Relaxed structures: P63/mmc Pm(0001) on Pm-3m TiTc(100)

5 cells of Pm(0001) on 6 of TiTc(100), with [1-100] along [010]; the film is strained by +1.2% and −2.6% in the plane and +1.0% along its normal. The learned potential PET-MAD placed the film on the substrate, for up to three pairs of terminations. DFT then relaxed up to 6 Å on each side of the interface, with the rest of the substrate held and the rest of the film rigid, and the same atoms of each slab alone.

The interface (Pm20Tc24Ti24), relaxed in r2SCAN+rVV10:
68
Lattice="-6.1761 0 0 -3.088 -9.2641 0 0 0 34.56" pbc="T T F"
Ti -6.168 -6.178 6.539
Ti -3.079 -6.178 6.539
Ti -6.168 -3.09 6.539
Ti -3.079 -3.09 6.539
Ti -6.168 -0.002 6.539
Ti -3.079 -0.002 6.539
Tc -7.714 -7.721 7.826
Tc -4.626 -7.721 7.826
Tc -7.714 -4.633 7.826
Tc -4.626 -4.633 7.826
Tc -4.626 -1.545 7.826
Tc -1.538 -1.545 7.826
Ti -6.172 -6.175 9.463
Ti -3.083 -6.175 9.463
Ti -6.172 -3.087 9.463
Ti -3.083 -3.087 9.463
Ti -6.172 0.001 9.463
Ti -3.084 0.001 9.463
Tc -7.717 -7.72 10.955
Tc -4.629 -7.72 10.955
Tc -7.717 -4.632 10.955
Tc -4.629 -4.632 10.955
Tc -4.629 -1.544 10.955
Tc -1.541 -1.544 10.955
Ti -6.174 -9.259 12.516
Ti -6.174 -6.176 12.507
Ti -3.088 -6.182 12.505
Ti -6.172 -3.09 12.507
Ti -3.086 -3.083 12.505
Ti -6.173 -0.007 12.516
Tc -7.714 -7.728 14.042
Tc -4.63 -7.731 14.044
Tc -7.709 -4.633 14.018
Tc -4.632 -4.633 14.024
Tc -4.627 -1.536 14.043
Tc -1.535 -1.536 14.042
Ti -6.166 -9.245 15.623
Ti -6.167 -6.183 15.576
Ti -3.086 -6.203 15.571
Ti -6.164 -3.081 15.577
Ti -3.079 -3.061 15.57
Ti -6.165 -0.018 15.623
Tc -4.599 -4.632 17.013
Tc -1.561 -4.633 16.998
Tc -7.711 -7.69 17.098
Tc -4.607 -7.711 17.1
Tc -4.604 -1.559 17.092
Tc -1.535 -1.567 17.103
Pm -3.07 -6.366 19.025
Pm -3.058 -2.898 19.024
Pm -6.138 -8.632 19.107
Pm -6.164 -4.636 19.077
Pm -6.138 -0.627 19.101
Pm -4.111 -8.331 22.209
Pm -7.189 -6.484 22.172
Pm -4.083 -4.626 22.184
Pm -1.009 -2.766 22.174
Pm -4.11 -0.928 22.212
Pm -8.226 -8.34 25.123
Pm -5.138 -6.487 25.123
Pm -2.05 -4.635 25.123
Pm -5.138 -2.782 25.123
Pm -2.05 -0.929 25.123
Pm -4.111 -8.345 27.943
Pm -7.199 -6.492 27.943
Pm -4.111 -4.64 27.943
Pm -1.023 -2.787 27.943
Pm -4.111 -0.934 27.943

The strained slab of P63/mmc Pm(0001) alone (Pm20), relaxed in r2SCAN+rVV10:
20
Lattice="-6.1761 0 0 -3.088 -9.2641 0 0 0 22.4" pbc="T T F"
Pm -5.169 -8.317 7.048
Pm -5.197 -4.587 7.132
Pm -8.284 -6.464 7.2
Pm -2.107 -2.772 7.19
Pm -5.174 -0.87 7.218
Pm -6.163 -6.431 9.9
Pm -3.061 -4.569 9.947
Pm -6.151 -2.748 9.933
Pm -3.074 -0.877 9.925
Pm -3.076 -8.3 9.954
Pm -7.173 -8.273 12.936
Pm -4.085 -6.42 12.936
Pm -7.173 -4.568 12.936
Pm -4.085 -2.715 12.936
Pm -0.997 -0.862 12.936
Pm -3.059 -8.278 15.756
Pm -6.147 -6.426 15.756
Pm -3.059 -4.573 15.756
Pm -6.147 -2.72 15.756
Pm -3.059 -0.867 15.756
